Relaxed surfaces of TiSnRu2 (Fm-3m)

Miller indices refer to the conventional cell with roughly a = 6.2 Å. A slab's termination, or an adsorbate's site, needn't be the most stable one. Unless it was free, the lattice is the bulk crystal's, which may come from another functional.

A (110) slab (8 Ru, 4 Sn and 4 Ti atoms), relaxed in RPBE:
16
Lattice="4.478 0 0 0 6.3328 0 0 0 21.417" pbc="T T F"
Sn 0 3.166 7.065
Ti 0 0 7.49
Ru 2.239 1.624 7.495
Ru 2.239 4.709 7.495
Ru 0 1.592 9.54
Ti 2.239 3.166 9.533
Ru 0 4.741 9.54
Sn 2.239 0 9.642
Sn 0 3.166 11.775
Ti 0 0 11.884
Ru 2.239 1.575 11.877
Ru 2.239 4.758 11.877
Ru 0 1.542 13.922
Ti 2.239 3.166 13.927
Ru 0 4.791 13.922
Sn 2.239 0 14.352

A (110) slab with C added as an adsorbate (1 C, 16 Ru, 8 Sn and 8 Ti atoms), relaxed in RPBE with the first 16 atoms held:
33
Lattice="4.478 6.3328 0 -4.478 6.3328 0 0 0 21.417" pbc="T T F"
Sn 0 3.166 5.815
Sn 0 9.499 5.815
Ti 0 0 6.24
Ru -2.239 4.709 6.245
Ru 2.239 4.709 6.245
Ti 0 6.333 6.24
Ru -2.239 7.957 6.245
Ru 2.239 7.957 6.245
Ru 0 1.592 8.29
Ti -2.239 3.166 8.283
Ti 2.239 3.166 8.283
Ru 0 4.741 8.29
Ru 0 7.925 8.29
Ru 0 11.074 8.29
Sn -2.239 6.333 8.392
Sn 2.239 6.333 8.392
Sn 0 3.166 10.507
Sn 0 9.499 10.53
Ti 0 6.399 10.556
Ti 0 12.6 10.556
Ru -2.206 4.762 10.652
Ru 2.206 4.762 10.652
Ru -2.272 7.904 10.652
Ru 2.272 7.904 10.652
Ru 0 7.842 12.661
Ru 0 11.157 12.661
Ru 0 1.64 12.798
Ru 0 4.693 12.798
Ti -2.157 9.499 12.751
Ti 2.157 9.499 12.751
Sn -2.239 6.333 13.085
Sn 2.239 6.333 13.085
C 0 3.166 13.859

A (110) slab with O added as an adsorbate (1 O, 16 Ru, 8 Sn and 8 Ti atoms), relaxed in RPBE with the first 16 atoms held:
33
Lattice="4.478 6.3328 0 -4.478 6.3328 0 0 0 21.417" pbc="T T F"
Sn 0 3.166 5.815
Sn 0 9.499 5.815
Ti 0 0 6.24
Ru -2.239 4.709 6.245
Ru 2.239 4.709 6.245
Ti 0 6.333 6.24
Ru -2.239 7.957 6.245
Ru 2.239 7.957 6.245
Ru 0 1.592 8.29
Ti -2.239 3.166 8.283
Ti 2.239 3.166 8.283
Ru 0 4.741 8.29
Ru 0 7.925 8.29
Ru 0 11.074 8.29
Sn -2.239 6.333 8.392
Sn 2.239 6.333 8.392
Sn -0.005 3.166 10.516
Sn 0.006 9.499 10.525
Ti -0.002 0.005 10.622
Ru -2.237 4.76 10.625
Ru 2.224 4.762 10.627
Ti -0.002 6.328 10.622
Ru -2.254 7.904 10.627
Ru 2.241 7.905 10.625
Ru -0.005 7.818 12.651
Ti -2.127 9.499 12.675
Ru -0.005 11.181 12.651
Ru 0.028 1.672 12.759
Ru 0.028 4.661 12.759
Ti 2.121 9.499 12.766
Sn 2.225 6.308 13.074
Sn -2.253 6.357 13.074
O -0.926 3.166 13.943
